Relaxed surfaces of CsCu7Sn8 (P-3m1)

Miller indices refer to the conventional cell with roughly a = 4.1 Å, c = 23.6 Å. A slab's termination, or an adsorbate's site, needn't be the most stable one. Unless it was free, the lattice is the bulk crystal's, which may come from another functional.

A (0001) slab (2 Cs, 14 Cu and 16 Sn atoms), relaxed in r2SCAN+rVV10:
32
Lattice="4.1079 0 0 0 7.1152 0 0 0 39.8909" pbc="T T F"
Cs 0 0.057 8.41
Sn 2.054 1.236 11.238
Sn 0 4.665 11.187
Cu 0 7.099 12.392
Cu 2.054 3.551 12.455
Sn 2.054 5.924 13.534
Sn 0 2.355 13.573
Cu 0 7.097 14.929
Cu 2.054 3.56 14.957
Sn 2.054 1.176 16.175
Sn 0 4.741 16.181
Cu 2.054 3.552 17.446
Cu 0 7.111 17.439
Sn 0 2.366 18.685
Sn 2.054 5.926 18.686
Cu 0 0.001 19.946
Cu 2.054 3.557 19.945
Sn 2.054 1.192 21.206
Sn 0 4.747 21.204
Cu 0 0.006 22.445
Cu 2.054 3.562 22.452
Sn 0 2.381 23.715
Sn 2.054 5.932 23.71
Cu 0 7.112 24.934
Cu 2.054 3.576 24.962
Sn 2.054 1.203 26.318
Sn 0 4.749 26.357
Cu 0 0.007 27.436
Cu 2.054 3.574 27.499
Sn 0 2.321 28.653
Sn 2.054 6.007 28.704
Cs 2.054 3.501 31.481

A (11-25) slab (6 Cs, 42 Cu and 48 Sn atoms), relaxed in r2SCAN+rVV10 with the first 36 atoms held:
96
Lattice="7.1152 0 0 3.5576 25.656 0 0 0 27.5559" pbc="T T F"
Sn 9.487 18.753 11.676
Cu 3.558 3.728 11.837
Cu 7.115 9.128 11.954
Cu 3.558 14.528 12.072
Sn 8.301 25.16 12.233
Sn 1.186 4.867 12.334
Sn 4.743 10.286 12.46
Sn 8.301 15.796 12.626
Cu 7.115 0.596 12.71
Cu 3.558 6.014 12.836
Cs 7.115 21.545 12.896
Cu 7.115 11.42 12.956
Cu 3.558 16.838 13.081
Sn 2.372 1.638 13.165
Sn 5.929 7.149 13.331
Sn 2.372 12.567 13.457
Sn 5.929 17.93 13.558
Cu 7.115 2.906 13.719
Cu 3.558 8.306 13.837
Cu 7.115 13.706 13.954
Sn 4.743 24.338 14.115
Sn 4.743 4.045 14.217
Sn 8.301 9.463 14.342
Sn 4.743 14.974 14.508
Cu 7.115 25.43 14.593
Cu 7.115 5.192 14.718
Cu 3.558 10.598 14.838
Cs 3.558 20.723 14.778
Sn 5.929 0.816 15.048
Cu 7.115 16.016 14.963
Sn 2.372 6.326 15.213
Sn 5.929 11.745 15.339
Sn 2.372 17.108 15.44
Cu 3.558 2.084 15.601
Cu 7.115 7.484 15.719
Cu 3.558 12.884 15.836
Cs 7.985 25.372 8.016
Sn 4.987 3.512 8.486
Sn 4.724 12.267 8.488
Sn 1.279 6.674 8.683
Sn 8.314 17.962 8.739
Cu 7.088 2.18 9.111
Cu 3.585 7.722 9.136
Sn 6.046 8.584 9.31
Cu 7.151 12.968 9.306
Cu 3.654 18.385 9.421
Sn 2.242 3.273 9.535
Sn 2.435 13.951 9.459
Sn 5.984 19.448 9.731
Cu 7.134 4.623 9.894
Cu 3.817 10.04 9.904
Cu 7.331 15.357 10.05
Cs 3.382 22.273 10.194
Sn 1.26 0.261 10.318
Sn 4.753 5.804 10.409
Cu 6.058 11.034 10.42
Sn 8.593 11.013 10.435
Cu 2.447 16.352 10.432
Sn 4.984 16.541 10.716
Cu 3.564 1.447 10.851
Cu 7.148 6.837 11.041
Cu 3.704 12.262 11.11
Cu 7.215 17.653 11.213
Sn 5.904 2.451 11.388
Sn 2.387 8.073 11.397
Sn 5.99 13.553 11.55
Sn 8.178 23.381 15.954
Sn 1.157 3.181 16.139
Sn 4.745 8.548 16.245
Sn 8.336 14.159 16.262
Cu 10.483 24.533 16.413
Cu 3.557 4.379 16.51
Cu 7.098 9.769 16.641
Cu 3.551 15.163 16.822
Sn 2.056 0.071 16.909
Cu 4.612 0.204 17.179
Sn 5.93 5.599 17.232
Sn 2.379 10.778 17.277
Sn 5.845 16.354 17.349
Cu 6.853 1.22 17.555
Cu 3.435 6.569 17.626
Cs 7.277 19.98 17.574
Cu 7.097 11.972 17.775
Sn 4.623 22.795 17.927
Sn 4.883 13.327 18.135
Sn 4.647 2.625 18.222
Sn 1.093 7.838 18.192
Cu 6.935 23.874 18.206
Cu 7.06 3.566 18.377
Cu 3.522 8.837 18.508
Cu 7.144 14.436 18.537
Sn 2.301 4.489 18.867
Sn 9.385 24.247 18.887
Sn 5.843 9.88 18.973
Sn 2.126 13.102 19.141
Cs 2.683 16.893 19.649

A (10-10) slab (3 Cs, 21 Cu and 24 Sn atoms), relaxed in r2SCAN+rVV10 with the first 16 atoms held:
48
Lattice="4.1079 0 0 0 23.5109 0 0 0 25.8669" pbc="T T F"
Sn 2.054 3.047 11.748
Sn 2.054 8.002 11.748
Sn 2.054 13.018 11.748
Sn 2.054 18.135 11.748
Cs 0 0 12.933
Cu 0 4.24 12.933
Cu 0 6.76 12.933
Cu 0 9.254 12.933
Cu 0 11.755 12.933
Cu 0 14.257 12.933
Cu 0 16.751 12.933
Cu 0 19.271 12.933
Sn 2.054 5.376 14.119
Sn 2.054 10.492 14.119
Sn 2.054 15.508 14.119
Sn 2.054 20.464 14.119
Sn 0 8.124 8.284
Sn 0 13.079 8.335
Sn 0 18.15 8.318
Cs 2.054 23.044 8.387
Cu 2.054 16.783 9.34
Cu 2.054 4.378 9.435
Cu 2.054 6.866 9.373
Cu 2.054 9.306 9.432
Cu 2.054 11.802 9.403
Cu 2.054 14.278 9.439
Cu 2.054 19.288 9.433
Sn 0 2.677 9.454
Sn 0 15.587 10.439
Sn 0 5.627 10.464
Sn 0 10.544 10.46
Sn 0 20.501 10.501
Sn 0 3.01 15.366
Sn 0 7.924 15.428
Sn 0 12.967 15.407
Sn 0 17.884 15.403
Cu 2.054 4.223 16.434
Cu 2.054 9.233 16.428
Cu 2.054 14.205 16.435
Cu 2.054 19.133 16.432
Sn 0 20.834 16.413
Cu 2.054 6.728 16.527
Cu 2.054 11.709 16.464
Cu 2.054 16.645 16.494
Cs 2.054 0.467 17.479
Sn 0 5.361 17.548
Sn 0 10.432 17.531
Sn 0 15.387 17.583

A (10-13) slab (4 Cs, 28 Cu and 32 Sn atoms), relaxed in r2SCAN+rVV10 with the first 27 atoms held:
64
Lattice="4.1079 0 0 2.054 25.8199 0 0 0 29.7627" pbc="T T F"
Cu 4.108 12.982 12.33
Cu 2.054 4.685 12.471
Sn 4.108 19.614 12.737
Sn 2.054 17.003 12.854
Cs 2.054 22.879 12.916
Sn 4.108 2.935 12.979
Sn 2.054 0.324 13.096
Cu 4.108 15.253 13.362
Cu 2.054 6.956 13.502
Sn 2.054 13.631 13.928
Sn 4.108 10.874 13.978
Cu 4.108 17.548 14.403
Cu 2.054 9.234 14.536
Cu 4.108 0.919 14.669
Sn 2.054 4.836 15.144
Sn 4.108 7.593 15.094
Cu 2.054 11.511 15.57
Cu 4.108 3.214 15.711
Sn 2.054 18.143 15.976
Sn 4.108 15.533 16.093
Sn 2.054 1.464 16.218
Cs 4.108 21.408 16.156
Sn 2.054 24.673 16.336
Cu 2.054 13.782 16.601
Cu 4.108 5.486 16.742
Sn 2.054 9.403 17.218
Sn 4.108 12.161 17.167
Sn 2.054 7.766 8.734
Cs 4.108 24.171 8.668
Sn 2.054 4.571 9.277
Cu 4.108 6.147 9.305
Cu 2.054 14.409 9.474
Sn 4.108 18.635 9.613
Sn 2.054 20.906 9.582
Cu 2.054 16.795 10.141
Cu 4.108 8.433 10.263
Sn 4.108 0.969 10.56
Cu 4.108 3.885 10.635
Sn 4.108 15.204 10.703
Sn 2.054 12.204 10.751
Cu 2.054 2.508 11.219
Cu 4.108 10.69 11.346
Cu 2.054 19.02 11.271
Sn 2.054 9.098 11.742
Sn 4.108 6.323 11.907
Cu 4.108 7.787 17.74
Cu 2.054 15.959 17.815
Cu 4.108 25.29 17.807
Sn 2.054 6.192 18.302
Cu 4.108 14.574 18.449
Sn 4.108 3.321 18.464
Sn 4.108 17.435 18.577
Cu 2.054 1.721 18.936
Cu 4.108 10.021 18.853
Sn 2.054 25.704 19.445
Sn 4.108 23.405 19.495
Cu 4.108 12.385 19.745
Cu 2.054 4.038 19.909
Sn 2.054 14.049 19.902
Sn 2.054 10.76 20.337
Sn 4.108 7.862 20.445
Cs 2.054 20.125 20.399
Cu 2.054 6.297 20.903
Sn 4.108 4.657 21.451
